Relaxed structures from a DFT study of one In atom on free-standing monolayer 1H-MoSe2 with a vacancy of one Mo and three of its Se neighbours (cut from the upper face)

They can include metastable forms and reference structures, such as a clean host or a free molecule. Learned potentials proposed many of the starting structures, and made any amorphous part.

A slab (InMo26Se51, net moment 1 μB), relaxed in r2SCAN+rVV10:
78
Lattice="14.8664 8.5831 0 -14.8664 8.5831 0 0 0 17" pbc="T T F"
Se -3.355 13.333 6.344
Se 3.328 13.303 6.329
Se -0.016 13.392 6.336
Se -3.3 1.947 6.411
Se 3.198 1.938 6.407
Se -4.966 4.775 6.446
Se 1.582 4.75 6.442
Se 4.905 4.77 6.44
Se 8.219 4.777 6.429
Se -9.875 7.639 6.352
Se -6.611 7.64 6.436
Se 6.564 7.631 6.437
Se -13.251 7.696 6.416
Se 9.877 7.677 6.398
Se -8.299 10.501 6.424
Se -4.985 10.485 6.434
Se 1.603 10.498 6.442
Se 4.927 10.474 6.432
Se 8.238 10.49 6.442
Se 6.62 13.339 6.408
Se -1.655 4.723 6.468
Se -3.311 7.633 6.457
Se -0.035 7.612 6.482
Se 3.254 7.633 6.454
Se -1.667 10.503 6.451
Se 13.453 7.862 6.92
Mo -11.552 8.504 7.948
Mo -1.755 14.318 7.936
Mo 1.742 14.357 7.892
Mo 11.474 8.629 8.049
Mo 4.937 14.308 8.024
Mo -1.714 2.82 8.13
Mo 4.906 2.845 8.075
Mo 1.606 2.88 8.123
Mo -6.627 5.729 8.089
Mo -3.32 5.722 8.109
Mo -0.031 5.682 8.132
Mo 3.252 5.718 8.101
Mo 6.566 5.726 8.091
Mo 9.907 5.752 8.054
Mo -8.286 8.587 8.079
Mo -4.973 8.59 8.105
Mo -1.677 8.601 8.121
Mo 1.616 8.599 8.119
Mo 4.919 8.582 8.103
Mo 8.221 8.578 8.098
Mo -6.639 11.445 8.084
Mo 6.578 11.445 8.082
Mo 9.889 11.447 8.1
Mo -3.339 11.471 8.082
Mo -0.022 11.521 8.072
Mo 3.274 11.462 8.074
Se -0.008 1.379 9.088
Se 0 13.629 9.62
Se 4.916 4.746 9.741
Se 8.252 4.786 9.721
Se -9.977 7.594 9.704
Se -6.642 7.638 9.749
Se 9.908 7.623 9.74
Se -11.638 10.363 9.704
Se -8.302 10.496 9.737
Se -4.979 10.513 9.749
Se 4.916 10.508 9.744
Se 8.223 10.495 9.748
Se -1.665 10.559 9.742
Se 1.607 10.551 9.742
Se -3.297 13.422 9.707
Se 3.267 13.426 9.684
Se 6.565 13.363 9.72
Se -1.696 4.696 9.776
Se 1.634 4.716 9.787
Se -4.987 4.772 9.754
Se -3.326 7.637 9.774
Se -0.031 7.626 9.775
Se 3.268 7.631 9.767
Se 6.572 7.625 9.759
Se 11.534 10.436 9.781
In -13.078 7.61 10.671

A slab (InMo26Se51, net moment 1 μB), relaxed in r2SCAN+rVV10:
78
Lattice="14.8664 8.5831 0 -14.8664 8.5831 0 0 0 17" pbc="T T F"
In 0.019 15.621 5.781
Se -3.28 1.956 7.834
Se 3.279 1.955 7.836
Se -9.862 7.66 7.822
Se 9.857 7.659 7.818
Se -3.371 13.295 7.761
Se 3.368 13.297 7.763
Se -0.001 13.378 7.77
Se -1.625 4.727 7.899
Se 1.623 4.726 7.901
Se -8.233 4.766 7.871
Se -4.944 4.78 7.888
Se 4.941 4.779 7.889
Se 8.229 4.765 7.87
Se -6.585 7.632 7.886
Se -3.288 7.624 7.9
Se -0.001 7.596 7.924
Se 3.285 7.623 7.9
Se 6.582 7.632 7.885
Se -8.262 10.494 7.884
Se -4.961 10.469 7.88
Se -1.643 10.477 7.884
Se 1.641 10.477 7.884
Se 4.958 10.469 7.88
Se 8.26 10.495 7.882
Se 13.318 7.775 8.135
Se -13.332 7.782 8.161
Mo -1.79 14.295 9.344
Mo 1.787 14.294 9.348
Mo 11.467 8.606 9.446
Mo -4.947 2.865 9.531
Mo 4.946 2.866 9.533
Mo -9.922 5.736 9.487
Mo -6.597 5.728 9.542
Mo 6.595 5.728 9.541
Mo 9.918 5.736 9.485
Mo -11.468 8.611 9.453
Mo -8.248 8.576 9.538
Mo 8.245 8.576 9.536
Mo -6.606 11.443 9.531
Mo 6.603 11.443 9.531
Mo -3.309 11.459 9.518
Mo -0.001 11.492 9.503
Mo 3.308 11.459 9.519
Mo -1.676 2.829 9.555
Mo 1.676 2.827 9.558
Mo -3.29 5.715 9.551
Mo -0.001 5.666 9.573
Mo 3.288 5.715 9.552
Mo -4.944 8.579 9.554
Mo -1.649 8.586 9.561
Mo 1.647 8.586 9.561
Mo 4.942 8.579 9.553
Se -0.003 1.327 10.425
Se -0.003 13.608 11.021
Se -3.282 13.417 11.147
Se 3.28 13.415 11.15
Se -1.665 4.683 11.218
Se 1.662 4.683 11.219
Se -8.281 4.782 11.169
Se -4.953 4.761 11.199
Se 4.952 4.762 11.2
Se 8.279 4.782 11.169
Se -9.938 7.611 11.174
Se -6.605 7.63 11.207
Se -3.294 7.626 11.218
Se -0.001 7.611 11.216
Se 3.292 7.627 11.219
Se 6.604 7.63 11.207
Se 9.938 7.61 11.17
Se -11.572 10.413 11.197
Se 11.571 10.409 11.192
Se -8.261 10.496 11.189
Se -4.943 10.506 11.193
Se -1.634 10.545 11.179
Se 1.632 10.545 11.179
Se 4.942 10.506 11.193
Se 8.26 10.495 11.188

A slab (InMo26Se51, net moment 1 μB), relaxed in r2SCAN+rVV10:
78
Lattice="14.8664 8.5831 0 -14.8664 8.5831 0 0 0 17" pbc="T T F"
Se -13.199 7.686 6.765
Se -9.904 7.654 6.825
Se 9.884 7.653 6.829
Se -0.004 13.345 6.816
Se 3.304 13.337 6.789
Se -3.267 13.383 6.829
Se 3.222 1.927 6.877
Se -3.253 1.957 6.875
Se -1.619 4.734 6.877
Se 1.607 4.706 6.894
Se -8.257 4.766 6.862
Se -4.958 4.765 6.877
Se 4.942 4.751 6.893
Se 8.259 4.771 6.877
Se -6.61 7.64 6.878
Se -3.304 7.624 6.884
Se -0.005 7.601 6.907
Se 3.289 7.605 6.888
Se 6.596 7.623 6.884
Se -8.277 10.491 6.881
Se -4.95 10.502 6.879
Se -1.654 10.486 6.877
Se 1.641 10.477 6.872
Se 4.947 10.475 6.869
Se 8.257 10.483 6.872
Se 13.318 7.827 6.981
Mo 11.517 8.549 8.448
Mo 1.684 14.299 8.415
Mo -6.612 5.728 8.528
Mo -3.296 5.709 8.534
Mo 3.28 5.696 8.545
Mo 6.602 5.719 8.54
Mo 9.945 5.748 8.507
Mo -11.562 8.535 8.453
Mo -8.277 8.579 8.535
Mo -4.957 8.591 8.538
Mo -1.659 8.584 8.544
Mo 1.65 8.577 8.544
Mo 4.944 8.575 8.539
Mo 8.26 8.577 8.539
Mo -9.931 11.419 8.542
Mo -6.61 11.444 8.532
Mo 6.597 11.438 8.522
Mo 9.897 11.436 8.531
Mo -3.291 11.482 8.524
Mo -0.002 11.453 8.519
Mo 3.297 11.462 8.512
Mo 4.92 14.317 8.485
Mo -1.63 14.357 8.454
Mo -1.669 2.9 8.591
Mo 1.636 2.856 8.602
Mo -0.007 5.676 8.562
In 0.276 16.549 9.195
Se -0.051 1.778 10.127
Se 0.02 13.43 10.141
Se 3.264 13.411 10.149
Se 1.661 4.728 10.235
Se 4.949 4.744 10.194
Se -4.966 4.758 10.185
Se -1.684 4.75 10.233
Se -9.979 7.602 10.166
Se -6.62 7.632 10.191
Se -3.313 7.627 10.194
Se -0.005 7.62 10.2
Se 3.297 7.617 10.199
Se 6.604 7.626 10.197
Se 9.954 7.612 10.183
Se -11.596 10.379 10.184
Se 11.554 10.398 10.17
Se -8.265 10.486 10.196
Se -4.941 10.516 10.186
Se -1.652 10.515 10.186
Se 1.65 10.509 10.181
Se 4.937 10.503 10.18
Se 8.246 10.492 10.191
Se -6.579 13.362 10.173
Se -3.24 13.442 10.163
Se 6.574 13.362 10.159

A slab (InMo26Se51, net moment 1 μB), relaxed in r2SCAN+rVV10:
78
Lattice="14.8664 8.5831 0 -14.8664 8.5831 0 0 0 17" pbc="T T F"
Se -13.103 7.628 6.73
Se 13.103 7.628 6.732
Se -9.849 7.666 6.843
Se 9.848 7.666 6.843
Se -3.333 13.306 6.813
Se -0.001 13.323 6.779
Se 3.332 13.307 6.812
Se -3.287 1.972 6.871
Se 3.286 1.972 6.871
Se -1.621 4.745 6.937
Se 1.619 4.745 6.937
Se -8.239 4.77 6.91
Se -4.946 4.786 6.931
Se 4.945 4.786 6.931
Se 8.237 4.769 6.91
Se -6.586 7.64 6.937
Se 6.585 7.64 6.937
Se -8.26 10.506 6.924
Se -4.954 10.479 6.931
Se -1.643 10.482 6.936
Se 1.641 10.482 6.936
Se 4.952 10.479 6.93
Se 8.258 10.506 6.923
Se -3.287 7.628 6.957
Se -0.001 7.613 6.973
Se 3.286 7.628 6.957
In 0 0.897 7.219
Mo -11.525 8.585 8.428
Mo 11.523 8.584 8.427
Mo -1.689 14.33 8.362
Mo 1.687 14.329 8.361
Mo -9.937 5.749 8.512
Mo 9.935 5.748 8.512
Mo -1.64 2.825 8.572
Mo 1.64 2.825 8.572
Mo -4.945 2.869 8.571
Mo 4.944 2.869 8.571
Mo -6.603 5.73 8.587
Mo -3.287 5.705 8.599
Mo -0.001 5.678 8.616
Mo 3.286 5.706 8.599
Mo 6.602 5.73 8.587
Mo -8.262 8.587 8.575
Mo -4.948 8.588 8.606
Mo -1.647 8.591 8.616
Mo 1.645 8.591 8.616
Mo 4.946 8.588 8.606
Mo 8.261 8.587 8.575
Mo -6.603 11.45 8.578
Mo -3.302 11.473 8.565
Mo -0.001 11.504 8.552
Mo 3.3 11.473 8.564
Mo 6.601 11.45 8.578
Se -0.001 1.478 9.976
Se -0.001 13.619 10.076
Se -8.301 4.795 10.207
Se -4.953 4.757 10.247
Se 4.952 4.757 10.247
Se 8.299 4.795 10.208
Se -9.991 7.628 10.178
Se 9.989 7.628 10.178
Se -11.596 10.382 10.193
Se 11.595 10.382 10.193
Se -8.268 10.5 10.232
Se -4.939 10.522 10.242
Se 4.937 10.522 10.242
Se 8.266 10.5 10.232
Se -1.637 10.554 10.234
Se 1.636 10.554 10.233
Se -3.234 13.461 10.152
Se 3.232 13.461 10.152
Se -1.652 4.678 10.257
Se 1.65 4.678 10.258
Se -6.622 7.636 10.25
Se -3.298 7.623 10.266
Se -0.001 7.616 10.27
Se 3.296 7.624 10.266
Se 6.621 7.637 10.25

A slab (InMo26Se51, net moment 1 μB), relaxed in r2SCAN+rVV10:
78
Lattice="14.8664 8.5831 0 -14.8664 8.5831 0 0 0 17" pbc="T T F"
Se -0.014 1.98 6.711
Se 13.138 7.596 6.705
Se -11.533 10.504 6.849
Se 0.005 13.324 6.841
Se -3.335 1.925 6.872
Se -1.675 4.79 6.876
Se 1.676 4.794 6.876
Se -9.849 7.629 6.876
Se 9.879 7.639 6.874
Se -3.328 13.308 6.866
Se 3.346 13.294 6.867
Se -8.233 4.755 6.969
Se -4.951 4.766 6.966
Se 4.962 4.754 6.97
Se -6.579 7.629 6.98
Se -3.296 7.637 6.983
Se 0.006 7.643 6.966
Se 3.312 7.626 6.983
Se 6.604 7.618 6.983
Se -8.254 10.49 6.978
Se -4.951 10.482 6.983
Se -1.635 10.491 6.967
Se 1.656 10.485 6.974
Se 4.972 10.464 6.979
Se 8.264 10.489 6.965
Se -6.62 13.338 6.965
Se -13.369 7.718 7.189
Mo 1.606 2.846 8.412
Mo -1.685 14.352 8.395
Mo -1.615 2.87 8.452
Mo 11.573 8.546 8.452
Mo -11.497 8.563 8.464
Mo 1.721 14.257 8.452
Mo -4.935 2.85 8.606
Mo -9.932 5.735 8.575
Mo -6.59 5.721 8.632
Mo -3.28 5.704 8.617
Mo -0.001 5.678 8.567
Mo 3.291 5.693 8.615
Mo 6.608 5.71 8.635
Mo 9.945 5.743 8.564
Mo -8.258 8.566 8.621
Mo -4.941 8.583 8.649
Mo -1.641 8.588 8.634
Mo 1.658 8.58 8.634
Mo 4.962 8.569 8.648
Mo 8.287 8.572 8.615
Mo -9.944 11.421 8.607
Mo -6.601 11.441 8.635
Mo 6.617 11.43 8.631
Mo -3.286 11.469 8.613
Mo 0.005 11.487 8.6
Mo 3.32 11.451 8.618
In -0.427 0.264 9.013
Se -3.175 1.833 10.175
Se 3.114 1.806 10.17
Se 1.6 4.637 10.198
Se -1.601 4.665 10.223
Se -9.979 7.629 10.235
Se 10.026 7.635 10.222
Se 3.272 13.407 10.235
Se -3.22 13.462 10.195
Se -0.011 13.582 10.15
Se -4.927 4.745 10.278
Se 4.934 4.733 10.279
Se -8.28 4.781 10.259
Se -6.608 7.628 10.295
Se -3.279 7.608 10.292
Se 0.007 7.581 10.263
Se 3.295 7.595 10.291
Se 6.639 7.619 10.292
Se -8.288 10.481 10.275
Se -4.928 10.514 10.291
Se -1.628 10.53 10.275
Se 1.644 10.524 10.271
Se 4.956 10.491 10.293
Se 8.293 10.477 10.277
Se -6.563 13.37 10.264

A slab (InMo26Se51, net moment 1 μB), relaxed in r2SCAN+rVV10:
78
Lattice="14.8664 8.5831 0 -14.8664 8.5831 0 0 0 17" pbc="T T F"
Se 0.013 1.988 6.707
Se -13.142 7.603 6.711
Se 11.54 10.499 6.84
Se 0 13.317 6.849
Se -1.674 4.807 6.867
Se 1.678 4.788 6.874
Se -9.879 7.638 6.875
Se 9.844 7.621 6.866
Se -11.53 10.507 6.873
Se -3.332 13.296 6.874
Se 3.316 13.316 6.875
Se -4.961 4.752 6.966
Se 4.954 4.763 6.965
Se -6.602 7.617 6.982
Se -3.311 7.627 6.982
Se -0.003 7.645 6.964
Se 3.298 7.635 6.982
Se 6.579 7.626 6.977
Se -8.261 10.486 6.965
Se -4.967 10.464 6.979
Se -1.652 10.484 6.977
Se 1.639 10.49 6.969
Se 4.951 10.483 6.981
Se 8.255 10.488 6.973
Se -6.629 13.334 6.968
Se 6.619 13.338 6.965
Se -1.494 16.301 7.188
Mo -1.593 2.861 8.396
Mo 1.665 14.351 8.411
Mo 1.618 2.869 8.453
Mo -11.571 8.545 8.453
Mo 11.491 8.547 8.452
Mo -1.699 14.257 8.463
Mo -9.946 5.743 8.566
Mo -6.606 5.709 8.633
Mo -3.289 5.692 8.612
Mo 0.004 5.679 8.564
Mo 3.283 5.702 8.615
Mo 6.593 5.719 8.63
Mo -8.284 8.569 8.616
Mo -4.96 8.569 8.648
Mo -1.655 8.577 8.634
Mo 1.644 8.586 8.634
Mo 4.943 8.583 8.647
Mo 8.26 8.564 8.616
Mo -9.928 11.43 8.606
Mo -6.614 11.428 8.63
Mo -3.316 11.45 8.62
Mo 6.604 11.439 8.633
Mo 9.949 11.417 8.599
Mo 0 11.483 8.607
Mo 3.288 11.468 8.614
Mo -4.931 14.316 8.574
In -14.424 8.819 9.016
Se -3.098 1.8 10.151
Se -1.597 4.639 10.195
Se 1.602 4.664 10.222
Se -10.023 7.635 10.223
Se 9.979 7.627 10.233
Se -11.688 10.415 10.175
Se -3.267 13.408 10.234
Se 3.218 13.46 10.197
Se 0.01 13.565 10.169
Se -4.931 4.727 10.273
Se 4.93 4.744 10.277
Se -6.635 7.616 10.291
Se -3.294 7.592 10.29
Se -0.004 7.579 10.263
Se 3.282 7.605 10.291
Se 6.611 7.627 10.291
Se -8.29 10.475 10.278
Se -4.954 10.49 10.293
Se -1.643 10.518 10.273
Se 1.635 10.524 10.278
Se 4.933 10.513 10.29
Se 8.294 10.479 10.269
Se -6.583 13.362 10.258
Se 6.565 13.368 10.262

A slab (InMo26Se51, net moment 1 μB), relaxed in r2SCAN+rVV10:
78
Lattice="14.8664 8.5831 0 -14.8664 8.5831 0 0 0 17" pbc="T T F"
Se -3.331 13.304 6.329
Se 3.354 13.334 6.346
Se 0.015 13.393 6.338
Se -3.201 1.939 6.408
Se 3.297 1.947 6.413
Se -8.222 4.778 6.431
Se -4.908 4.771 6.442
Se -1.585 4.751 6.443
Se 4.963 4.776 6.446
Se -6.567 7.632 6.439
Se 6.609 7.641 6.437
Se 9.873 7.641 6.353
Se -9.88 7.677 6.402
Se 13.248 7.697 6.416
Se -8.241 10.491 6.443
Se -4.929 10.475 6.433
Se -1.605 10.499 6.443
Se 4.983 10.486 6.434
Se 8.296 10.502 6.425
Se -6.623 13.34 6.408
Se 1.652 4.724 6.47
Se -3.257 7.634 6.455
Se 0.032 7.613 6.483
Se 3.309 7.634 6.457
Se 1.665 10.504 6.452
Se -13.461 7.864 6.933
Mo 11.548 8.505 7.949
Mo 1.754 14.317 7.939
Mo -1.746 14.357 7.892
Mo -4.939 14.309 8.024
Mo -4.909 2.846 8.076
Mo 1.712 2.822 8.133
Mo -1.61 2.881 8.125
Mo -6.568 5.727 8.093
Mo -3.255 5.719 8.102
Mo 0.028 5.683 8.133
Mo 3.317 5.724 8.11
Mo 6.624 5.73 8.089
Mo -9.909 5.752 8.057
Mo -11.476 8.631 8.052
Mo -8.223 8.578 8.1
Mo -4.921 8.583 8.104
Mo -1.619 8.6 8.12
Mo 1.675 8.601 8.122
Mo 4.97 8.59 8.106
Mo 8.284 8.588 8.08
Mo -9.891 11.448 8.102
Mo -6.581 11.446 8.083
Mo 6.636 11.446 8.085
Mo -3.277 11.463 8.075
Mo 0.02 11.521 8.073
Mo 3.337 11.471 8.084
Se 0.005 1.384 9.094
Se -0.003 13.629 9.622
Se -4.918 4.747 9.743
Se -8.253 4.786 9.723
Se -9.91 7.624 9.743
Se 6.64 7.639 9.749
Se 9.974 7.594 9.704
Se 11.635 10.363 9.705
Se -8.225 10.496 9.749
Se -4.918 10.509 9.744
Se 8.299 10.497 9.739
Se -1.609 10.552 9.743
Se 1.662 10.558 9.743
Se -6.568 13.363 9.72
Se -3.27 13.428 9.685
Se 3.295 13.421 9.711
Se -1.636 4.718 9.789
Se 1.694 4.699 9.778
Se 4.984 4.774 9.755
Se -6.574 7.626 9.76
Se -3.27 7.632 9.768
Se 0.029 7.627 9.777
Se 3.324 7.638 9.774
Se -11.536 10.438 9.783
Se 4.977 10.513 9.75
In 13.071 7.609 10.671

A slab (InMo26Se51, net moment 1 μB), relaxed in r2SCAN+rVV10:
78
Lattice="14.8664 8.5831 0 -14.8664 8.5831 0 0 0 17" pbc="T T F"
In -0.009 1.913 6.312
Se -3.315 13.306 7.235
Se -0.001 13.302 7.187
Se 3.311 13.311 7.237
Se -3.207 1.934 7.331
Se 3.213 1.934 7.329
Se -4.941 4.755 7.334
Se 4.94 4.753 7.334
Se -9.889 7.648 7.271
Se -6.595 7.619 7.331
Se 3.288 7.609 7.349
Se 6.592 7.619 7.329
Se 9.881 7.642 7.263
Se -8.279 10.479 7.333
Se -4.96 10.462 7.318
Se -1.642 10.463 7.335
Se 1.642 10.464 7.335
Se 4.959 10.464 7.318
Se 8.28 10.481 7.331
Se -6.618 13.336 7.315
Se 6.615 13.339 7.317
Se -1.601 4.733 7.358
Se 1.599 4.729 7.359
Se -3.289 7.61 7.351
Se 0 7.6 7.371
Se 13.375 7.797 7.635
Se -13.397 7.813 7.677
Mo -1.649 14.268 8.801
Mo 1.643 14.269 8.805
Mo -11.489 8.569 8.921
Mo 11.486 8.556 8.908
Mo -4.928 14.312 8.934
Mo 4.925 14.315 8.937
Mo 4.931 2.85 8.99
Mo -4.929 2.85 8.987
Mo -6.601 5.711 8.983
Mo -3.293 5.696 9.001
Mo -0.001 5.691 9.036
Mo 3.292 5.696 9
Mo 6.6 5.711 8.982
Mo -8.26 8.56 8.986
Mo -4.951 8.572 8.995
Mo -1.647 8.574 9.012
Mo 1.647 8.574 9.012
Mo 4.949 8.572 8.994
Mo 8.259 8.56 8.982
Mo -6.606 11.427 8.973
Mo -3.309 11.441 8.964
Mo 3.308 11.442 8.964
Mo 6.606 11.427 8.972
Mo 0 11.479 8.963
Mo 1.595 2.844 9.053
Mo -1.586 2.854 9.056
Se -0.003 1.506 10.309
Se -4.957 4.743 10.648
Se 4.957 4.746 10.647
Se -9.939 7.592 10.635
Se -6.609 7.615 10.648
Se 6.609 7.616 10.646
Se 9.939 7.59 10.631
Se 11.593 10.386 10.639
Se -8.265 10.48 10.633
Se -4.948 10.496 10.639
Se -1.645 10.525 10.632
Se 1.645 10.525 10.632
Se 4.948 10.496 10.638
Se 8.267 10.48 10.63
Se -6.576 13.35 10.608
Se 6.574 13.35 10.609
Se -3.24 13.407 10.561
Se 3.236 13.408 10.563
Se -0.005 13.551 10.554
Se -1.664 4.719 10.688
Se 1.664 4.713 10.684
Se -3.305 7.615 10.66
Se 0 7.626 10.681
Se 3.305 7.614 10.66
Se -11.589 10.395 10.65
